Relaxed point defects in MgIn2S4 (P4122)

Each is one defect in a periodic cell, named by the atoms that it adds and removes. Nearby atoms may have rearranged, and its site needn't be the most stable one. Unless it was free, the lattice is the bulk crystal's, which may come from another functional.

One In vacancy (In23Mg12S48, net moment 1 μB), relaxed in r2SCAN+rVV10:
83
Lattice="7.5847 7.5847 0 -7.5847 0 -10.7203 -15.1694 0 10.7203" pbc="T T T"
S -7.678 1.773 -8.223
S -3.61 5.605 -7.955
Mg -1.905 7.533 -8.041
S 0.015 5.833 -7.923
S -5.797 1.407 -7.574
S -1.847 3.966 -5.465
S -1.92 7.458 -5.47
S -9.419 3.955 -5.404
Mg -7.475 5.719 -5.308
In -3.864 5.706 -5.288
Mg 0.038 5.837 -5.312
S -5.673 3.986 -5.228
S 1.867 7.523 -5.226
S -5.694 7.562 -5.223
In -1.935 1.915 -4.069
In -9.45 1.874 -4.024
In -5.757 3.821 -2.757
S 3.627 5.684 -2.751
Mg -13.307 0.028 -2.651
Mg -5.73 0.03 -2.705
In -13.321 3.804 -2.658
In 1.781 3.816 -2.719
S -11.535 5.734 -2.746
S 0.093 5.731 -2.747
S -7.504 5.778 -2.707
S -3.92 5.753 -2.662
S -11.514 1.906 -2.586
S -3.915 1.881 -2.594
S -15.077 1.902 -2.542
S -7.487 1.883 -2.541
In -9.5 5.697 -1.313
In -1.89 5.695 -1.282
In -18.932 1.826 -0.306
S -20.848 0.127 -0.208
S -13.303 0.133 -0.065
S -5.681 0.086 -0.103
Mg -0.021 1.796 -0.093
S -5.677 3.623 -0.114
S 1.915 3.568 -0.076
In -11.364 1.843 0.011
Mg -7.557 1.841 0.01
In -3.762 1.826 -0.009
Mg -15.162 1.866 0.014
S -13.295 3.677 -0.035
S -9.438 0.124 0.148
S -1.863 0.051 0.107
S -17.091 3.601 0.138
S -1.821 3.618 0.102
S -9.454 3.651 0.099
S -17.094 0.152 0.174
In 1.951 5.65 1.317
In -5.587 5.656 1.291
In -13.175 5.788 1.323
S -15.324 1.881 2.585
S -11.219 1.876 2.626
S -7.643 1.881 2.583
S -3.572 1.891 2.603
In -9.392 3.772 2.701
In -1.73 3.829 2.715
In -16.763 3.968 2.689
S -3.574 5.702 2.749
S -11.153 5.763 2.738
Mg -9.216 7.433 2.664
Mg -1.784 7.584 2.691
S -7.57 5.634 2.776
S -0.014 5.729 2.801
In -13.265 1.904 4.04
In -5.63 1.928 4.026
S -9.465 7.513 5.185
S -1.819 7.458 5.243
S -9.489 4.001 5.277
In -11.466 5.856 5.341
S -13.315 3.957 5.396
Mg -7.592 5.734 5.362
In -3.754 5.743 5.362
S -5.71 7.454 5.422
S -5.69 3.972 5.451
In -9.398 1.912 6.612
S -11.534 1.885 7.927
S -7.507 5.698 7.935
Mg -5.773 7.578 7.962
S -15.076 1.87 8.089
In -9.515 5.663 9.37
